Relaxed surfaces of RuIr2Ge7 (I4/mmm)

Miller indices refer to the conventional cell with roughly a = 8.7 Å, c = 8.7 Å. A slab's termination, or an adsorbate's site, needn't be the most stable one. Unless it was free, the lattice is the bulk crystal's, which may come from another functional.

A (211) slab (42 Ge, 12 Ir and 6 Ru atoms), relaxed in r2SCAN:
60
Lattice="7.5258 0 0 -0.0545 12.2783 0 0 0 25.0457" pbc="T T F"
Ge 2.993 0.087 7.301
Ge 0.894 9.632 7.518
Ge 3.716 4.504 8.149
Ge 3.786 7.868 8.14
Ge 5.779 10.363 8.396
Ge 5.793 1.968 8.509
Ge 0.684 6.172 8.5
Ir 5.508 6.165 8.466
Ru 3.303 10.285 8.455
Ir 3.376 2.08 8.572
Ge 6.677 4.184 9.526
Ge 6.646 8.153 9.514
Ru 1.668 8.308 9.547
Ir 1.706 4.085 9.602
Ir 6.7 0.025 9.656
Ge 1.182 1.583 9.654
Ge 4.133 12.259 9.692
Ge 1.262 10.853 9.843
Ge 2.421 6.216 10.711
Ge 3.715 9.239 10.723
Ge 3.785 3.099 10.812
Ge 4.935 6.137 10.844
Ge 6.259 10.76 11.632
Ge 6.307 1.593 11.654
Ir 0.827 0.034 11.877
Ge 0.809 4.139 11.942
Ru 5.824 4.081 11.94
Ge 0.819 8.224 11.893
Ir 5.801 8.262 11.948
Ge 3.345 0.071 12.013
Ge 6.726 6.147 13.032
Ge 1.736 2.079 13.104
Ru 4.247 2.137 13.106
Ir 4.215 10.234 13.097
Ir 1.718 6.184 13.169
Ge 1.671 10.271 13.153
Ge 3.764 4.624 13.392
Ge 3.757 7.735 13.413
Ge 5.135 0.08 14.202
Ge 6.286 3.118 14.234
Ge 0.124 0.002 14.335
Ge 6.301 9.257 14.323
Ge 1.229 7.643 15.203
Ir 0.839 2.132 15.443
Ge 1.363 4.634 15.392
Ir 3.37 6.193 15.389
Ge 5.883 6.237 15.354
Ge 3.393 2.033 15.519
Ru 0.823 10.187 15.499
Ge 3.371 10.343 15.532
Ge 1.861 0.045 16.546
Ir 6.695 4.137 16.474
Ge 4.278 4.25 16.536
Ir 4.563 0.052 16.579
Ge 4.238 8.133 16.65
Ru 6.713 8.211 16.591
Ge 6.355 1.713 16.897
Ge 6.23 10.628 16.906
Ge 1.597 8.864 17.528
Ge 7.078 6.13 17.745

A (211) slab (42 Ge, 12 Ir and 6 Ru atoms), relaxed in r2SCAN with the first 20 atoms held:
60
Lattice="7.5258 0 0 -0.0545 12.2783 0 0 0 24.2023" pbc="T T F"
Ge 3.789 3.103 10.796
Ge 5.038 6.149 10.792
Ge 2.488 6.196 10.765
Ge 3.737 9.242 10.761
Ge 6.282 1.586 11.675
Ge 6.253 10.78 11.666
Ir 0.83 0.037 11.911
Ge 0.836 8.214 11.93
Ge 3.381 0.061 11.986
Ge 0.816 4.139 11.957
Ru 5.827 4.083 11.989
Ir 5.811 8.267 11.987
Ru 4.244 2.135 13.118
Ge 6.69 6.157 13.121
Ir 4.205 10.229 13.12
Ge 1.729 2.078 13.151
Ir 1.715 6.18 13.197
Ge 1.655 10.282 13.178
Ge 3.789 4.631 13.433
Ge 3.763 7.716 13.441
Ge 7.284 0.071 7.155
Ge 1.393 3.036 7.227
Ge 1.332 9.268 7.257
Ge 2.49 0.023 7.418
Ge 5.819 1.936 8.213
Ge 3.812 4.501 8.169
Ge 3.801 7.853 8.19
Ge 5.758 10.425 8.197
Ir 5.579 6.176 8.444
Ir 3.348 2.048 8.534
Ru 3.293 10.271 8.493
Ge 0.624 6.193 8.567
Ge 6.651 4.086 9.522
Ge 6.661 8.27 9.5
Ir 1.706 4.079 9.577
Ru 1.691 8.255 9.575
Ge 4.184 12.27 9.649
Ir 6.743 0.037 9.705
Ge 1.221 10.758 9.849
Ge 1.245 1.565 9.869
Ge 5.075 0.072 14.237
Ge 0.083 0.017 14.338
Ge 6.279 3.107 14.263
Ge 6.285 9.234 14.322
Ge 1.316 4.675 15.396
Ir 3.354 6.196 15.431
Ge 1.307 7.729 15.413
Ir 0.819 2.141 15.472
Ge 5.915 6.22 15.54
Ru 0.786 10.23 15.498
Ge 3.372 2.086 15.563
Ge 3.32 10.301 15.559
Ir 6.642 4.086 16.434
Ge 1.841 0.041 16.49
Ru 6.659 8.311 16.515
Ir 4.516 0.053 16.604
Ge 4.261 4.291 16.631
Ge 4.282 8.118 16.614
Ge 6.316 1.698 16.936
Ge 6.256 10.692 16.922

A (111) slab (70 Ge, 20 Ir and 10 Ru atoms), relaxed in r2SCAN:
100
Lattice="12.2784 0 0 6.1058 10.6527 0 0 0 26.9214" pbc="T T F"
Ge 0.072 0.042 7.348
Ru 2.298 1.332 8.112
Ge 12.3 4.897 8.126
Ge 10.366 8.236 8.126
Ge 14.259 8.263 8.149
Ir 10.11 1.326 8.2
Ir 6.178 8.113 8.2
Ge 7.757 0.749 8.515
Ge 4.621 0.756 8.467
Ge 2.954 3.633 8.467
Ge 9.43 3.657 8.521
Ge 4.508 6.358 8.515
Ge 7.863 6.363 8.521
Ge 12.354 2.363 8.737
Ge 8.193 9.544 8.737
Ge 16.446 9.53 8.764
Ru 10.26 5.945 8.945
Ir 14.355 5.952 8.975
Ir 12.303 9.494 8.975
Ge 12.279 7.115 9.778
Ge 6.217 3.602 9.907
Ge 2.105 1.22 10.511
Ir 6.201 1.178 10.514
Ir 4.105 4.794 10.514
Ru 8.28 4.798 10.518
Ge 10.313 1.192 10.617
Ge 6.163 8.355 10.617
Ge 10.787 4.486 10.935
Ge 9.256 7.128 10.935
Ge 13.873 4.464 10.954
Ge 15.404 7.164 10.957
Ge 10.772 9.816 10.954
Ge 13.875 9.802 10.957
Ge 4.136 2.397 11.425
Ge 8.255 2.428 11.394
Ir 12.349 2.453 11.369
Ge 6.211 5.955 11.394
Ir 8.269 9.494 11.369
Ru 16.378 9.49 11.373
Ge 0.062 0.036 12.199
Ge 12.359 7.161 12.244
Ir 12.343 4.721 12.978
Ge 8.249 4.78 13.029
Ir 10.234 8.361 12.978
Ru 14.44 8.367 12.975
Ge 6.19 1.252 13.068
Ge 4.164 4.747 13.068
Ge 9.313 0.027 13.45
Ge 3.133 0.069 13.471
Ge 1.618 2.684 13.471
Ge 10.826 2.699 13.461
Ge 4.655 8.066 13.45
Ge 7.725 8.051 13.461
Ru 4.111 2.382 13.947
Ir 8.317 2.388 13.943
Ir 6.208 6.028 13.943
Ge 10.302 5.97 13.892
Ge 14.387 6.002 13.853
Ge 12.362 9.497 13.853
Ge 0.105 0.061 14.722
Ge 6.193 3.588 14.678
Ru 2.174 1.26 15.548
Ge 12.34 4.795 15.528
Ge 10.296 8.322 15.528
Ge 14.415 8.353 15.496
Ir 10.282 1.256 15.553
Ir 6.203 8.297 15.553
Ge 4.676 0.948 15.965
Ge 7.78 0.934 15.968
Ge 3.147 3.586 15.965
Ge 9.295 3.622 15.986
Ge 4.679 6.285 15.968
Ge 7.764 6.264 15.986
Ge 12.388 2.395 16.304
Ge 8.238 9.557 16.304
Ru 10.272 5.952 16.404
Ir 14.446 5.955 16.407
Ge 16.446 9.53 16.411
Ir 12.35 9.572 16.407
Ge 12.335 7.147 17.015
Ge 6.272 3.634 17.144
Ir 6.249 1.255 17.946
Ir 4.196 4.797 17.946
Ru 8.292 4.805 17.976
Ge 2.105 1.22 18.157
Ge 10.358 1.206 18.184
Ge 6.197 8.387 18.184
Ge 10.689 4.387 18.401
Ge 14.044 4.392 18.406
Ge 9.121 7.092 18.401
Ge 10.794 10 18.406
Ge 15.597 7.116 18.454
Ge 13.93 9.993 18.454
Ir 12.374 2.637 18.721
Ir 8.441 9.424 18.721
Ge 4.292 2.487 18.772
Ge 8.186 2.513 18.795
Ge 6.251 5.852 18.795
Ru 16.253 9.418 18.809
Ge 0.095 0.055 19.574

A (112) slab (42 Ge, 12 Ir and 6 Ru atoms), relaxed in r2SCAN:
60
Lattice="7.5258 0 0 0 12.3118 0 0 0 25.0973" pbc="T T F"
Ge 4.647 0.069 7.358
Ge 6.655 9.665 7.565
Ge 3.763 7.844 8.132
Ge 3.843 4.513 8.191
Ru 2.041 6.152 8.408
Ge 1.789 1.904 8.529
Ge 6.904 6.152 8.514
Ir 4.226 10.295 8.548
Ge 1.758 10.385 8.485
Ir 4.213 2.07 8.617
Ge 0.917 4.161 9.514
Ge 0.948 8.128 9.522
Ir 5.882 4.077 9.629
Ir 5.885 8.297 9.594
Ge 3.363 0.001 9.75
Ge 6.421 1.568 9.684
Ru 0.876 12.31 9.684
Ge 6.309 10.879 9.895
Ge 3.828 3.082 10.834
Ge 2.628 6.144 10.762
Ge 5.15 6.177 10.782
Ge 3.834 9.225 10.804
Ge 1.279 1.531 11.657
Ge 1.311 10.769 11.651
Ru 6.796 12.31 11.901
Ge 4.301 0.011 12.039
Ir 1.778 4.058 11.952
Ge 6.754 4.141 11.974
Ir 1.777 8.241 11.964
Ge 6.762 8.181 11.963
Ge 5.917 2.015 13.123
Ir 3.366 2.098 13.145
Ge 0.844 6.145 13.058
Ir 3.367 10.226 13.133
Ge 5.908 10.286 13.135
Ru 5.874 6.158 13.196
Ge 3.865 4.625 13.441
Ge 3.834 7.698 13.446
Ge 2.517 0.012 14.335
Ge 1.316 3.074 14.264
Ge 1.311 9.242 14.293
Ge 7.521 12.29 14.315
Ge 6.362 7.589 15.202
Ge 1.781 6.155 15.347
Ge 6.249 4.587 15.413
Ru 4.268 6.158 15.414
Ir 6.788 2.079 15.469
Ir 6.785 10.171 15.503
Ge 4.228 1.995 15.583
Ge 4.197 10.34 15.575
Ir 0.932 4.086 16.48
Ir 0.918 8.173 16.549
Ge 5.766 0.004 16.583
Ge 3.356 4.251 16.568
Ge 3.387 8.083 16.612
Ru 3.103 0.004 16.689
Ge 1.301 1.643 16.906
Ge 1.381 10.624 16.966
Ge 6.016 8.802 17.532
Ge 0.497 6.087 17.74

A (110) slab (28 Ge, 8 Ir and 4 Ru atoms), relaxed in r2SCAN:
40
Lattice="7.5258 0 0 -2.545 7.0824 0 0 0 26.7318" pbc="T T F"
Ge -1.272 3.541 7.362
Ge 1.813 2.362 8.26
Ir 4.375 2.43 8.295
Ir 0.606 4.653 8.295
Ge 3.168 4.721 8.26
Ge 6.174 0.868 8.871
Ge -1.193 6.215 8.871
Ru 0.806 1.117 10.297
Ge 3.336 1.206 10.26
Ge -0.014 3.462 10.342
Ge 4.995 3.62 10.342
Ge 1.645 5.877 10.26
Ru 4.175 5.966 10.297
Ge 6.29 0.869 11.809
Ge -1.309 6.213 11.809
Ge 1.662 2.337 12.308
Ge 3.319 4.745 12.308
Ir 4.198 2.335 12.391
Ir 0.783 4.747 12.391
Ge 3.763 0 13.353
Ge -1.272 3.541 13.378
Ir 5.818 1.206 14.34
Ir -0.837 5.876 14.34
Ge 0.829 1.204 14.424
Ge 4.152 5.878 14.424
Ge 3.726 2.672 14.923
Ge 1.254 4.411 14.923
Ge 2.504 0.079 16.39
Ru 1.685 2.424 16.435
Ru 3.296 4.658 16.435
Ge 2.476 7.003 16.39
Ge 6.68 2.335 16.472
Ge -1.699 4.747 16.472
Ge 3.843 2.673 17.861
Ge 1.138 4.409 17.861
Ir 5.641 1.112 18.437
Ir -0.66 5.971 18.437
Ge 0.678 1.18 18.472
Ge 4.303 5.903 18.472
Ge 3.763 0 19.369
